Relaxed structures: Si0.0625Ge0.9375/Si0.8125Ge0.1875 on Si0.375Ge0.625(001)

Each layer is strained to the substrate's lattice, and an alloy is one quasirandom cell.

Bulk Si0.8125Ge0.1875, strained in its (001) plane (6 Ge and 26 Si atoms), relaxed in r2SCAN+rVV10:
32
Lattice="7.8743 0 0 0 7.8743 0 0 0 10.7821" pbc="T T T"
Si 3.961 3.946 0.694
Si 7.849 3.945 0.653
Si 0.023 7.868 0.653
Si 3.913 7.867 0.694
Si 1.961 -0.001 2.032
Ge 1.961 3.937 2.032
Si 5.912 3.966 2.017
Ge 5.912 7.845 2.016
Si 1.965 1.944 3.395
Ge 5.908 1.995 3.396
Si 1.965 5.929 3.393
Si 5.909 5.882 3.393
Si 0.025 1.968 4.747
Si 3.912 1.968 4.749
Si 3.94 5.905 4.722
Si 7.872 5.905 4.72
Si 0.005 3.944 6.059
Si 3.933 3.944 6.071
Si 3.941 7.866 6.071
Si 7.872 7.866 6.059
Si 5.914 -0.001 7.403
Si 5.914 3.937 7.403
Si 1.961 3.966 7.388
Si 1.961 7.846 7.388
Ge 1.942 1.972 8.735
Si 5.932 1.965 8.737
Si 1.943 5.902 8.735
Si 5.931 5.909 8.735
Ge 3.964 1.969 10.121
Si 7.849 1.969 10.118
Si 0.003 5.906 10.091
Ge 3.934 5.906 10.092

A superlattice of the two layers (54 Ge and 42 Si atoms), relaxed in r2SCAN:
96
Lattice="7.8743 0 0 0 7.8743 0 0 0 33.2313" pbc="T T T"
Ge 0.012 3.941 0.696
Ge 3.925 3.938 0.687
Ge 0.028 7.87 0.72
Ge 3.909 7.872 0.713
Ge 5.905 -0.001 2.124
Ge 1.97 3.942 2.134
Ge 5.905 3.937 2.115
Si 1.969 7.868 2.126
Ge 1.969 1.939 3.524
Ge 5.906 1.969 3.546
Ge 1.97 5.935 3.534
Ge 5.905 5.904 3.548
Ge 0.005 1.965 4.966
Ge 3.933 1.964 4.965
Ge 0.003 5.91 4.976
Ge 3.934 5.91 4.971
Ge -0.001 0.007 6.406
Ge 3.938 0.001 6.398
Ge 0.004 3.93 6.4
Ge 3.933 3.936 6.392
Ge 1.973 0.006 7.828
Ge 5.901 0.007 7.829
Ge 1.973 3.931 7.829
Ge 5.901 3.931 7.829
Ge 1.969 5.906 9.245
Ge 1.997 1.969 9.27
Ge 5.878 1.964 9.276
Ge 5.906 5.911 9.251
Ge 0.004 1.964 10.675
Si 3.934 1.964 10.675
Ge 0.004 5.911 10.676
Ge 3.933 5.911 10.675
Ge 0.028 0.002 12.117
Ge 3.908 0.029 12.092
Ge 3.939 3.909 12.068
Ge 7.873 3.936 12.093
Si 1.974 0.007 13.511
Ge 5.9 0.005 13.507
Ge 1.975 3.931 13.504
Ge 5.9 3.932 13.516
Ge 1.97 1.946 14.919
Ge 5.904 1.962 14.945
Ge 1.976 5.929 14.899
Ge 5.897 5.913 14.934
Ge 0.012 5.911 16.348
Ge 0.006 1.964 16.367
Ge 3.931 1.964 16.369
Ge 3.925 5.912 16.36
Si 3.949 3.942 17.729
Si 7.862 3.944 17.726
Si 0.03 7.869 17.736
Si 3.907 7.87 17.739
Ge 1.969 3.938 19.095
Si 5.904 3.962 19.058
Ge 5.905 7.849 19.068
Si 1.97 7.873 19.098
Si 5.905 5.88 20.441
Si 1.969 1.945 20.456
Ge 5.905 1.997 20.451
Si 1.969 5.929 20.455
Si 0.025 1.969 21.801
Si 3.913 1.969 21.809
Si 3.943 5.905 21.781
Si 7.869 5.905 21.772
Si 0.004 3.944 23.112
Si 3.934 3.944 23.128
Si 3.942 7.866 23.127
Si 7.87 7.866 23.111
Si 1.961 3.966 24.44
Si 1.961 7.846 24.44
Si 5.915 0 24.457
Si 5.915 3.937 24.457
Ge 1.942 1.973 25.789
Si 5.932 1.965 25.789
Si 1.942 5.902 25.787
Si 5.931 5.909 25.787
Si 0.001 5.906 27.142
Ge 3.934 5.906 27.144
Ge 3.966 1.97 27.174
Si 7.848 1.969 27.169
Si 3.963 3.947 28.531
Si 7.846 3.945 28.487
Si 0.022 7.868 28.484
Si 3.914 7.866 28.528
Ge 5.914 7.841 29.849
Ge 1.959 3.938 29.861
Si 5.914 3.969 29.86
Si 1.959 7.872 29.86
Si 1.961 1.944 31.218
Ge 5.913 1.988 31.23
Si 1.962 5.929 31.219
Si 5.912 5.887 31.24
Si 3.929 5.91 32.544
Si 0.03 1.963 32.576
Si 3.906 1.962 32.562
Si 0.008 5.91 32.556
